Relaxed surfaces of Ca2GeO4 (I4/mmm)

Miller indices refer to the conventional cell with roughly a = 3.8 Å, c = 11.8 Å. A slab's termination, or an adsorbate's site, needn't be the most stable one. Unless it was free, the lattice is the bulk crystal's, which may come from another functional.

A (110) slab (8 Ca, 4 Ge and 16 O atoms), relaxed in r2SCAN with the first 12 atoms held:
28
Lattice="5.2755 0 0 -2.6377 5.8532 0 0 0 25.571" pbc="T T F"
Ge 2.638 0 11.467
Ca 0 1.705 11.467
O 2.638 1.889 11.467
O 0 3.964 11.467
Ca 2.638 4.148 11.467
O 1.319 0 12.785
O 3.957 0 12.785
Ge 0 0 14.104
Ca 2.638 1.705 14.104
O 0 1.889 14.104
O 2.638 3.964 14.104
Ca 0 4.148 14.104
O 1.802 0 7.746
Ge 0.334 0 8.74
O -0.115 1.771 8.672
O 2.523 4.082 8.672
Ca 2.802 1.733 8.818
Ca 0.164 4.12 8.818
O 3.826 0 10.037
O 1.155 0 10.329
O 3.793 0 15.242
O 1.188 0 15.534
Ge 2.972 0 16.831
Ca 0.164 1.733 16.753
Ca 2.802 4.12 16.753
O 2.523 1.771 16.899
O -0.115 4.082 16.899
O 4.439 0 17.825

A (110) slab (8 Ca, 4 Ge and 16 O atoms), relaxed in r2SCAN with the first 14 atoms held:
28
Lattice="5.2755 0 0 -2.6377 5.8532 0 0 0 24.2521" pbc="T T F"
Ge 2.638 0 10.148
Ca 0 1.705 10.148
O 2.638 1.889 10.148
O 0 3.964 10.148
Ca 2.638 4.148 10.148
O 1.319 0 11.467
O 3.957 0 11.467
Ge 0 0 12.785
Ca 2.638 1.705 12.785
O 0 1.889 12.785
O 2.638 3.964 12.785
Ca 0 4.148 12.785
O 1.319 0 14.104
O 3.957 0 14.104
Ge 0 0 7.42
O 0 1.953 7.686
O 2.638 3.9 7.686
Ca 2.638 1.779 7.762
Ca 0 4.074 7.762
O 1.362 0 8.733
O 3.913 0 8.733
O 2.638 1.902 15.275
O 0 3.951 15.275
Ge 2.638 0 15.545
Ca 0 1.684 15.53
Ca 2.638 4.169 15.53
O 1.252 0 16.702
O 4.024 0 16.702

A (001) slab (6 Ca, 3 Ge and 12 O atoms), relaxed in r2SCAN:
21
Lattice="3.7303 0 0 0 3.7303 0 0 0 30.5053" pbc="T T F"
O 0 0 7.51
Ca 1.865 1.865 7.732
Ge 0 0 9.382
O 1.865 0 9.399
O 0 1.865 9.399
Ca 1.865 1.865 11.112
O 0 0 11.284
O 1.865 1.865 13.364
Ca 0 0 13.545
O 1.865 0 15.253
O 0 1.865 15.253
Ge 1.865 1.865 15.253
Ca 0 0 16.96
O 1.865 1.865 17.141
O 0 0 19.222
Ca 1.865 1.865 19.393
Ge 0 0 21.124
O 1.865 0 21.106
O 0 1.865 21.106
Ca 1.865 1.865 22.773
O 0 0 22.996

A (101) slab (16 Ca, 8 Ge and 32 O atoms), relaxed in r2SCAN with the first 22 atoms held:
56
Lattice="6.4201 0 0 2.1675 7.1389 0 0 0 29.237" pbc="T T F"
O 3.614 0.852 12.268
O 4.697 4.421 12.268
Ge 5.336 0.329 12.841
O 5.878 2.114 12.841
Ge 6.42 3.898 12.841
O 6.962 5.683 12.841
O 1.723 3.375 13.415
O 2.806 6.945 13.415
Ca 3.782 2.75 14.101
Ca 4.865 6.32 14.101
O 4.794 0.494 14.618
O 5.878 4.063 14.618
Ca 6.891 1.806 15.136
Ca 7.975 5.376 15.136
O 2.53 1.181 15.822
O 3.614 4.751 15.822
Ge 4.253 0.658 16.396
O 4.794 2.443 16.396
Ge 5.336 4.228 16.396
O 5.878 6.012 16.396
O 5.975 0.135 16.969
O 7.059 3.705 16.969
O 2.881 6.886 7.499
Ca 2.464 0.974 8.238
Ca 3.716 4.931 8.295
O 4.528 0.536 8.87
O 5.707 4.126 8.903
Ge 6.249 0.028 9.035
O 2.694 3.061 9.119
O 6.921 1.787 9.306
Ge 7.362 3.611 9.336
O 1.64 5.342 9.348
O 3.934 6.61 9.948
Ca 4.844 2.326 10.442
Ca 5.995 6.039 10.576
O 5.885 0.174 11.067
O 7.174 3.658 11.122
Ca 1.466 1.35 11.609
Ca 2.649 5.2 11.611
Ca 2.786 3.206 17.628
Ca 3.771 6.495 17.626
O 3.499 0.899 18.115
O 4.788 4.383 18.17
Ca 6.845 5.657 18.661
Ca 5.829 2.231 18.795
O 2.486 5.086 19.289
Ge 3.311 0.946 19.901
O 3.751 2.769 19.931
O 4.78 6.353 19.889
O 1.559 1.496 20.118
Ge 4.423 4.529 20.202
O 4.966 0.43 20.334
O 6.144 4.021 20.367
Ca 2.704 6.764 20.942
Ca 1.788 3.583 20.999
O 3.539 4.809 21.738

A (112) slab (20 Ca, 10 Ge and 40 O atoms), relaxed in r2SCAN with the first 26 atoms held:
70
Lattice="5.2755 0 0 0 12.8401 0 0 0 27.0441" pbc="T T F"
Ca 0 0.471 11.818
Ca 0 6.891 11.818
O 2.638 0.639 11.894
O 2.638 7.059 11.894
O 1.319 4.794 12.32
O 3.957 4.794 12.32
O 1.319 11.215 12.32
O 3.957 11.215 12.32
O 0 2.53 12.746
O 0 8.95 12.746
Ca 2.638 2.698 12.821
Ca 2.638 9.118 12.821
Ge 0 4.253 13.522
Ge 0 10.673 13.522
Ca 2.638 5.807 14.223
Ca 2.638 12.227 14.223
O 0 5.975 14.298
O 0 12.395 14.298
O 1.319 3.711 14.724
O 3.957 3.711 14.724
O 1.319 10.131 14.724
O 3.957 10.131 14.724
O 2.638 1.446 15.151
Ca 0 1.614 15.226
O 2.638 7.866 15.151
Ca 0 8.034 15.226
O 0.247 5.693 7.436
O 5.028 12.113 7.436
O 2.064 0.828 7.765
O 3.211 7.249 7.765
Ca 2.295 5.207 7.902
Ca 2.98 11.627 7.902
Ge 0.53 0.375 8.501
Ge 4.746 6.795 8.501
O 5.241 1.792 9.425
O 0.035 8.212 9.425
Ca 2.954 1.542 9.667
Ca 2.322 7.962 9.667
O 1.388 5.824 9.894
O 4.06 5.788 9.881
O 1.215 12.208 9.881
O 3.887 12.244 9.894
O 2.672 3.573 10.395
Ca 0.081 3.86 10.447
O 2.603 9.993 10.395
Ca 5.194 10.28 10.447
Ge 2.653 5.317 11.077
Ge 2.622 11.737 11.077
Ge 2.653 3.188 15.967
Ge 2.622 9.608 15.967
Ca 0.081 4.646 16.598
O 2.672 4.932 16.649
Ca 5.194 11.066 16.598
O 2.603 11.352 16.649
O 1.388 2.681 17.15
O 3.887 9.101 17.15
O 4.06 2.717 17.163
O 1.215 9.137 17.163
Ca 2.322 0.543 17.377
Ca 2.954 6.963 17.377
O 0.035 0.293 17.619
O 5.241 6.714 17.619
Ge 4.746 1.71 18.544
Ge 0.53 8.13 18.544
Ca 2.295 3.298 19.142
Ca 2.98 9.718 19.142
O 3.211 1.257 19.279
O 2.064 7.677 19.279
O 0.247 2.812 19.608
O 5.028 9.232 19.608
